Relaxed point defects in Sn3Ge4TiO12 (P-1)

Each is one defect in a periodic cell, named by the atoms that it adds and removes. Nearby atoms may have rearranged, and its site needn't be the most stable one. Unless it was free, the lattice is the bulk crystal's, which may come from another functional.

One Ti vacancy (Ge16O48Sn12Ti3), relaxed in r2SCAN:
79
Lattice="9.8913 -0.0009 -0.0049 4.9449 8.5791 0.0052 9.884 5.7318 14.3478" pbc="T T T"
Ge 4.853 5.763 0.062
Ti 4.892 2.909 0.154
Ge 12.362 7.274 0.174
Ge 9.89 8.222 0.899
O 6.649 8.47 0.865
O 4.12 1.243 1.015
O 8.96 1.504 0.961
O 6.591 2.859 1.013
Sn 11.704 4.45 0.98
O 11.515 2.456 1.108
O 3.941 4.308 1.101
O 6.43 5.762 1.058
O 13.985 7.13 1.067
O 9.565 4.078 1.186
O 11.61 8.746 1.234
O 8.739 7.028 1.36
O 11.53 6.287 1.481
Sn 7.723 4.375 2.173
Sn 14.936 8.667 2.196
Sn 4.96 2.872 4.977
Sn 7.447 7.159 4.977
Sn 12.389 7.178 4.974
Ge 9.961 2.88 5.185
O 10.824 4.35 6.129
O 8.3 5.59 6.146
O 15.531 7.118 6.115
O 10.585 7.211 6.123
O 13.244 8.741 6.149
O 15.767 9.988 6.133
O 8.197 2.874 6.155
O 13.096 2.876 6.186
O 5.863 4.405 6.152
O 13.279 5.6 6.174
O 8.334 8.732 6.177
O 10.812 9.922 6.157
Ge 7.441 4.285 7.181
Ge 12.398 4.285 7.204
Ti 9.915 5.74 7.196
Ge 14.867 5.703 7.193
Ge 9.92 8.623 7.201
Ti 14.868 8.592 7.183
Ge 12.388 10.042 7.19
Ge 17.345 10.043 7.208
O 13.973 4.405 8.246
O 11.54 5.585 8.248
O 16.453 5.598 8.215
O 11.509 8.723 8.227
O 16.484 8.738 8.239
O 18.922 9.922 8.245
O 11.691 11.453 8.21
O 16.586 11.454 8.236
O 9.017 4.341 8.255
O 14.2 7.118 8.271
O 9.252 7.211 8.277
O 13.965 9.982 8.262
Ge 14.824 11.452 9.201
Sn 12.403 7.14 9.397
Sn 17.333 7.177 9.41
Sn 19.826 11.455 9.407
Sn 9.792 5.637 12.131
Sn 12.505 9.916 12.096
Sn 17.136 10.145 12.129
Ge 14.884 5.801 12.311
O 10.746 7.203 13.222
O 13.15 5.638 13.289
O 15.704 7.307 13.3
O 13.231 8.328 13.33
O 18.182 8.507 13.253
O 15.265 10.061 13.313
O 18.05 11.482 13.282
O 15.623 12.687 13.271
O 17.902 5.741 13.356
O 20.818 9.846 13.449
O 13.025 11.572 13.506
O 20.469 13.231 13.693
Ge 19.725 8.506 14.24
Ge 12.323 7.004 14.258
Ge 17.272 7.248 14.314
Ge 17.303 12.687 14.333
